Relaxed surfaces of SmPbPd2 (Fm-3m)

Miller indices refer to the conventional cell with roughly a = 6.9 Å. A slab's termination, or an adsorbate's site, needn't be the most stable one. Unless it was free, the lattice is the bulk crystal's, which may come from another functional.

A (110) slab (6 Pb, 12 Pd and 6 Sm atoms), relaxed in r2SCAN with the first 8 atoms held:
24
Lattice="4.8873 0 0 0 6.9117 0 0 0 27.6783" pbc="T T F"
Sm 0 0 12.617
Pd 2.444 1.728 12.617
Pb 0 3.456 12.617
Pd 2.444 5.184 12.617
Pb 2.444 0 15.061
Pd 0 1.728 15.061
Sm 2.444 3.456 15.061
Pd 0 5.184 15.061
Sm 0 0 7.565
Pb 0 3.456 7.685
Pd 2.444 1.841 7.914
Pd 2.444 5.071 7.914
Pd 0 1.558 9.951
Pd 0 5.354 9.951
Pb 2.444 0 10.13
Sm 2.444 3.456 10.235
Sm 0 0 17.444
Pb 0 3.456 17.548
Pd 2.444 1.898 17.728
Pd 2.444 5.014 17.728
Pd 0 1.615 19.764
Pd 0 5.297 19.764
Pb 2.444 0 19.993
Sm 2.444 3.456 20.113

A (111) slab (8 Pb, 16 Pd and 8 Sm atoms), relaxed in r2SCAN with the first 14 atoms held:
32
Lattice="4.8873 0 0 0 8.4651 0 0 0 31.422" pbc="T T F"
Pd 0 0 12.718
Pd 2.444 4.233 12.718
Sm 0 2.822 13.716
Sm 2.444 7.054 13.716
Pd 2.444 1.411 14.713
Pd 0 5.643 14.713
Pb 0 0 15.711
Pb 2.444 4.233 15.711
Pd 0 2.822 16.709
Pd 2.444 7.054 16.709
Sm 2.444 1.411 17.706
Sm 0 5.643 17.706
Pd 0 0 18.704
Pd 2.444 4.233 18.704
Pb 0 2.728 7.886
Pd 2.444 1.539 8.964
Pd 0 5.352 9.006
Sm 0 8.273 9.54
Sm 2.444 4.207 9.729
Pd 2.444 7.032 10.698
Pd 0 2.436 10.764
Pb 2.444 1.328 11.75
Pb 0 5.632 11.771
Pb 0 2.904 19.672
Pb 2.444 7.065 19.651
Pd 2.444 1.796 20.657
Pd 0 5.666 20.724
Sm 0 0.025 21.693
Sm 2.444 4.424 21.882
Pd 2.444 7.345 22.416
Pd 0 2.693 22.457
Pb 2.444 1.504 23.536

A (331) slab (14 Pb, 28 Pd and 14 Sm atoms), relaxed in r2SCAN with the first 22 atoms held:
56
Lattice="9.7747 0 0 2.4437 10.6517 0 0 0 26.5596" pbc="T T F"
Pd 2.444 9.53 11.298
Pd 7.331 9.53 11.298
Sm 4.887 7.849 11.694
Sm 9.775 7.849 11.694
Pd 2.444 6.167 12.091
Pd 7.331 6.167 12.091
Pb 4.887 4.485 12.487
Pb 9.775 4.485 12.487
Pd 2.444 2.803 12.883
Pd 7.331 2.803 12.883
Sm 4.887 1.121 13.28
Sm 9.775 1.121 13.28
Pd 4.887 10.091 13.676
Pd 9.775 10.091 13.676
Pb 2.444 8.409 14.073
Pb 7.331 8.409 14.073
Pd 4.887 6.727 14.469
Pd 9.775 6.727 14.469
Sm 2.444 5.046 14.865
Sm 7.331 5.046 14.865
Pd 4.887 3.364 15.262
Pd 9.775 3.364 15.262
Pb 4.873 3.212 7.864
Pd 2.623 1.531 8.46
Pd 7.165 1.596 8.465
Sm 7.362 10.537 8.48
Sm 12.193 10.637 8.508
Pd 9.799 8.861 9.084
Pd 4.856 9.01 9.125
Pb 2.504 7.28 9.282
Pb 7.261 7.274 9.287
Pd 4.861 5.517 9.753
Pd 9.775 5.852 9.798
Sm 2.34 3.939 10.013
Sm 7.411 3.963 10.025
Pd 9.746 2.083 10.413
Pd 4.893 2.232 10.599
Pb 2.436 0.547 10.987
Pb 7.329 0.509 10.961
Pb 2.451 1.696 15.573
Pb 7.333 1.734 15.599
Pd 9.769 0.011 15.961
Pd 4.916 0.16 16.147
Sm 9.694 8.931 16.534
Sm 4.991 8.955 16.546
Pd 7.33 7.042 16.761
Pd 2.47 7.377 16.806
Pb 4.827 5.614 17.277
Pb 9.845 5.62 17.272
Pd 2.475 3.884 17.435
Pd 7.307 4.033 17.476
Pd 7.497 0.646 18.094
Pd 2.264 0.711 18.099
Sm 4.912 2.257 18.051
Sm 9.744 2.357 18.08
Pb 2.458 9.682 18.695

A (210) slab (14 Pb, 28 Pd and 14 Sm atoms), relaxed in r2SCAN with the first 20 atoms held:
56
Lattice="6.9117 0 0 0 15.4551 0 0 0 26.2786" pbc="T T F"
Sm 0 6.182 11.594
Pb 3.456 6.182 11.594
Pb 0 13.91 11.594
Sm 3.456 13.91 11.594
Pd 1.728 3.864 12.367
Pd 5.184 3.864 12.367
Pd 1.728 11.591 12.367
Pd 5.184 11.591 12.367
Sm 0 1.546 13.139
Pb 3.456 1.546 13.139
Pb 0 9.273 13.139
Sm 3.456 9.273 13.139
Pd 1.728 6.955 13.912
Pd 5.184 6.955 13.912
Pd 1.728 14.682 13.912
Pd 5.184 14.682 13.912
Pb 0 4.637 14.685
Sm 3.456 4.637 14.685
Sm 0 12.364 14.685
Pb 3.456 12.364 14.685
Pd 1.561 1.908 8.15
Pd 5.351 1.908 8.15
Pb 3.456 15.322 8.321
Pb 0 7.615 8.469
Sm 3.456 7.744 8.522
Sm 0 15.068 8.457
Pd 1.8 5.555 9.429
Pd 5.111 5.555 9.429
Pd 1.914 13.084 9.433
Pd 4.998 13.084 9.433
Sm 3.456 3.011 10.018
Pb 0 3.288 9.962
Pb 3.456 10.734 10.016
Sm 0 10.795 9.989
Pd 1.597 0.687 10.75
Pd 5.315 0.687 10.75
Pd 1.729 8.466 10.717
Pd 5.182 8.466 10.717
Pd 1.597 2.404 15.529
Pd 5.315 2.404 15.529
Pd 1.729 10.08 15.561
Pd 5.182 10.08 15.561
Sm 3.456 0.08 16.261
Sm 0 7.751 16.289
Pb 3.456 7.812 16.262
Pb 0 15.258 16.317
Pd 1.914 5.462 16.845
Pd 4.998 5.462 16.845
Pd 1.8 12.991 16.85
Pd 5.111 12.991 16.85
Sm 0 3.478 17.822
Sm 3.456 10.802 17.757
Pb 0 10.931 17.809
Pb 3.456 3.224 17.957
Pd 1.561 1.183 18.129
Pd 5.351 1.183 18.129

A (110) slab with C added as an adsorbate (1 C, 3 Pb, 6 Pd and 3 Sm atoms), relaxed in RPBE with the first 8 atoms held:
13
Lattice="4.9869 0 0 0 7.0525 0 0 0 20.4469" pbc="T T F"
Pb 0 3.526 6.407
Sm 0 0 6.481
Pd 2.493 1.813 6.616
Pd 2.493 5.239 6.616
Pb 2.493 0 8.973
Pd 0 1.763 8.973
Sm 2.493 3.526 8.973
Pd 0 5.289 8.973
Pd 2.493 2.035 11.544
Pb 0 3.524 11.529
Pd 2.493 5.015 11.545
Sm 0 0.004 11.553
C 2.493 0.001 11.633

A (110) slab with CH3 added as an adsorbate (1 C, 3 H, 3 Pb, 6 Pd and 3 Sm atoms), relaxed in RPBE with the first 8 atoms held:
16
Lattice="4.9869 0 0 0 7.0525 0 0 0 20.4469" pbc="T T F"
Pb 0 3.526 6.407
Sm 0 0 6.481
Pd 2.493 1.813 6.616
Pd 2.493 5.239 6.616
Pb 2.493 0 8.973
Pd 0 1.763 8.973
Sm 2.493 3.526 8.973
Pd 0 5.289 8.973
Pd 2.337 5.185 11.222
Sm 4.692 0.047 11.542
Pd 2.039 1.608 11.539
Pb 4.891 3.638 11.472
C 2.973 0.934 13.424
H 3.095 6.899 13.621
H 3.926 1.45 13.66
H 2.272 1.281 14.194

A (110) slab with CH3 added as an adsorbate (1 C, 3 H, 3 Pb, 6 Pd and 3 Sm atoms), relaxed in RPBE with the first 8 atoms held:
16
Lattice="4.9869 0 0 0 7.0525 0 0 0 20.4469" pbc="T T F"
Pb 0 3.526 6.407
Sm 0 0 6.481
Pd 2.493 1.813 6.616
Pd 2.493 5.239 6.616
Pb 2.493 0 8.973
Pd 0 1.763 8.973
Sm 2.493 3.526 8.973
Pd 0 5.289 8.973
Pd 2.493 1.884 11.192
Sm 0 6.657 11.532
Pb 0 3.276 11.561
Pd 2.493 4.814 11.9
C 2.493 6.434 13.365
H 1.644 0.093 13.486
H 3.343 0.093 13.486
H 2.493 5.825 14.286

A (110) slab (3 Pb, 6 Pd and 3 Sm atoms), relaxed in RPBE with the first 8 atoms held:
12
Lattice="4.9869 0 0 0 7.0525 0 0 0 20.4469" pbc="T T F"
Pb 0 3.526 6.407
Sm 0 0 6.481
Pd 2.493 1.813 6.616
Pd 2.493 5.239 6.616
Pb 2.493 0 8.973
Pd 0 1.763 8.973
Sm 2.493 3.526 8.973
Pd 0 5.289 8.973
Pd 2.504 1.825 11.329
Pd 2.504 5.228 11.329
Sm 0.008 0.001 11.459
Pb 0.008 3.527 11.542
